Relaxed surfaces of RuB (P-6m2)

Miller indices refer to the conventional cell with roughly a = 2.8 Å, c = 2.8 Å. A slab's termination, or an adsorbate's site, needn't be the most stable one. Unless it was free, the lattice is the bulk crystal's, which may come from another functional.

A (11-21) slab (14 B and 14 Ru atoms), relaxed in RPBE:
28
Lattice="4.9903 0 0 0 6.4206 0 0 0 23.4317" pbc="T T F"
Ru 2.491 0.705 7.947
Ru 4.915 3.864 7.954
B 4.069 5.785 8.21
B 0.84 5.844 8.327
B 3.313 2.626 8.502
Ru 2.446 4.507 9.139
Ru 4.938 1.243 9.16
B 0.756 3.214 9.719
B 3.237 0.052 9.797
Ru 2.41 1.961 10.428
Ru 4.93 5.127 10.432
B 0.74 0.648 11.079
B 3.238 3.88 11.07
Ru 4.911 2.578 11.716
Ru 2.416 5.804 11.716
B 3.235 1.313 12.353
B 0.743 4.501 12.361
Ru 4.906 0 13.004
Ru 2.435 3.255 13
B 0.742 1.909 13.634
B 3.251 5.168 13.713
Ru 2.443 0.718 14.272
Ru 4.941 3.875 14.292
B 0.818 5.756 14.929
B 3.335 2.538 15.104
B 1.574 2.597 15.221
Ru 4.986 1.256 15.485
Ru 2.419 4.518 15.478

A (11-21) slab with H added as an adsorbate (28 B, 1 H and 28 Ru atoms), relaxed in RPBE with the first 30 atoms held:
57
Lattice="4.9903 6.4206 0 -4.9903 6.4206 0 0 0 23.4317" pbc="T T F"
Ru -0.076 3.864 6.704
Ru -2.499 7.126 6.697
Ru 2.491 7.126 6.697
Ru -0.076 10.285 6.704
B -0.922 5.785 6.96
B 4.069 5.785 6.96
B -4.151 5.844 7.077
B 0.84 5.844 7.077
B -1.677 2.626 7.252
B -1.677 9.046 7.252
Ru -0.052 1.243 7.91
Ru -2.545 4.507 7.889
Ru 2.446 4.507 7.889
Ru -0.052 7.663 7.91
B 0.756 3.214 8.469
B -1.754 6.472 8.547
B 3.237 6.472 8.547
B 0.756 9.635 8.469
Ru -0.06 5.127 9.182
Ru -2.58 8.382 9.178
Ru 2.41 8.382 9.178
Ru -0.06 11.547 9.182
B -1.752 3.88 9.82
B -4.25 7.069 9.829
B 0.74 7.069 9.829
B -1.752 10.301 9.82
Ru -0.079 2.578 10.466
Ru -2.575 5.804 10.466
Ru 2.416 5.804 10.466
Ru -0.079 8.999 10.466
B 0.736 4.5 11.116
B -1.749 7.721 11.103
B 3.233 7.735 11.108
B 0.744 10.929 11.106
Ru 2.439 3.255 11.743
Ru 2.441 9.674 11.743
Ru -0.084 6.427 11.775
Ru 4.9 6.424 11.753
B 0.748 1.899 12.378
B 0.745 8.341 12.374
B -1.73 5.164 12.455
B 3.247 5.172 12.46
Ru -0.045 3.87 13.048
Ru -2.538 7.141 13.027
Ru 2.413 7.128 13.032
Ru -0.043 10.301 13.031
B -4.149 5.757 13.658
B -1.642 2.516 13.82
B 0.718 5.757 13.838
B -1.651 8.99 13.831
B 1.579 9.049 13.933
B 1.578 2.578 13.97
Ru 0.002 1.249 14.239
Ru -2.551 4.509 14.225
Ru 2.399 4.503 14.2
Ru -0.03 7.73 14.252
H 0.015 6.133 14.955

A (11-21) slab with CH3 added as an adsorbate (28 B, 1 C, 3 H and 28 Ru atoms), relaxed in RPBE with the first 30 atoms held:
60
Lattice="4.9903 6.4206 0 -4.9903 6.4206 0 0 0 23.4317" pbc="T T F"
Ru -0.076 3.864 6.704
Ru -2.499 7.126 6.697
Ru 2.491 7.126 6.697
Ru -0.076 10.285 6.704
B -0.922 5.785 6.96
B 4.069 5.785 6.96
B -4.151 5.844 7.077
B 0.84 5.844 7.077
B -1.677 2.626 7.252
B -1.677 9.046 7.252
Ru -0.052 1.243 7.91
Ru -2.545 4.507 7.889
Ru 2.446 4.507 7.889
Ru -0.052 7.663 7.91
B 0.756 3.214 8.469
B -1.754 6.472 8.547
B 3.237 6.472 8.547
B 0.756 9.635 8.469
Ru -0.06 5.127 9.182
Ru -2.58 8.382 9.178
Ru 2.41 8.382 9.178
Ru -0.06 11.547 9.182
B -1.752 3.88 9.82
B -4.25 7.069 9.829
B 0.74 7.069 9.829
B -1.752 10.301 9.82
Ru -0.079 2.578 10.466
Ru -2.575 5.804 10.466
Ru 2.416 5.804 10.466
Ru -0.079 8.999 10.466
B 0.738 4.504 11.113
B -1.759 7.731 11.103
B 3.248 7.727 11.094
B 0.743 10.924 11.114
Ru 2.433 3.253 11.75
Ru 4.912 6.421 11.747
Ru 2.442 9.678 11.748
Ru -0.088 6.423 11.754
B 0.748 1.911 12.38
B 0.748 8.336 12.367
B -1.75 5.16 12.493
B 3.248 5.172 12.461
Ru -2.54 7.142 13.028
Ru 2.455 7.143 13.007
Ru -0.059 10.302 13.044
Ru -0.059 3.883 13.051
B -4.158 5.747 13.659
B 0.843 5.772 13.658
B -1.644 2.558 13.801
B -1.657 8.964 13.883
B 1.579 9.035 13.93
B 1.573 2.598 13.996
Ru -0.003 1.254 14.216
Ru 2.416 4.522 14.226
Ru 0.013 7.707 14.219
Ru -2.591 4.523 14.332
C -1.933 5.108 16.244
H -1.933 6.195 16.398
H -0.946 4.689 16.474
H -2.7 4.647 16.893

A (11-21) slab with CH3 added as an adsorbate (28 B, 1 C, 3 H and 28 Ru atoms), relaxed in RPBE with the first 30 atoms held:
60
Lattice="4.9903 6.4206 0 -4.9903 6.4206 0 0 0 23.4317" pbc="T T F"
Ru -0.076 3.864 6.704
Ru -2.499 7.126 6.697
Ru 2.491 7.126 6.697
Ru -0.076 10.285 6.704
B -0.922 5.785 6.96
B 4.069 5.785 6.96
B -4.151 5.844 7.077
B 0.84 5.844 7.077
B -1.677 2.626 7.252
B -1.677 9.046 7.252
Ru -0.052 1.243 7.91
Ru -2.545 4.507 7.889
Ru 2.446 4.507 7.889
Ru -0.052 7.663 7.91
B 0.756 3.214 8.469
B -1.754 6.472 8.547
B 3.237 6.472 8.547
B 0.756 9.635 8.469
Ru -0.06 5.127 9.182
Ru -2.58 8.382 9.178
Ru 2.41 8.382 9.178
Ru -0.06 11.547 9.182
B -1.752 3.88 9.82
B -4.25 7.069 9.829
B 0.74 7.069 9.829
B -1.752 10.301 9.82
Ru -0.079 2.578 10.466
Ru -2.575 5.804 10.466
Ru 2.416 5.804 10.466
Ru -0.079 8.999 10.466
B 0.754 4.496 11.099
B -1.765 7.74 11.12
B 3.234 7.734 11.102
B 0.744 10.922 11.119
Ru 2.428 3.26 11.74
Ru 4.91 6.417 11.745
Ru 2.432 9.672 11.747
Ru -0.085 6.423 11.752
B 0.775 1.897 12.379
B 0.712 8.344 12.395
B -1.749 5.163 12.466
B 3.255 5.152 12.455
Ru -0.044 3.857 13.023
Ru 2.432 7.135 13.019
Ru -0.051 10.292 13.043
Ru -2.511 7.16 13.056
B -4.067 5.724 13.598
B 0.831 5.73 13.651
B -1.654 2.515 13.847
B 1.593 2.598 13.926
B 1.562 8.991 13.98
Ru -0.016 1.23 14.203
Ru 2.421 4.493 14.197
Ru -2.527 4.473 14.251
Ru 0.004 7.594 14.273
B -1.771 8.805 14.531
C -1.153 8.603 16.053
H -0.191 8.001 16.223
H -0.899 9.568 16.509
H -1.905 8.077 16.654
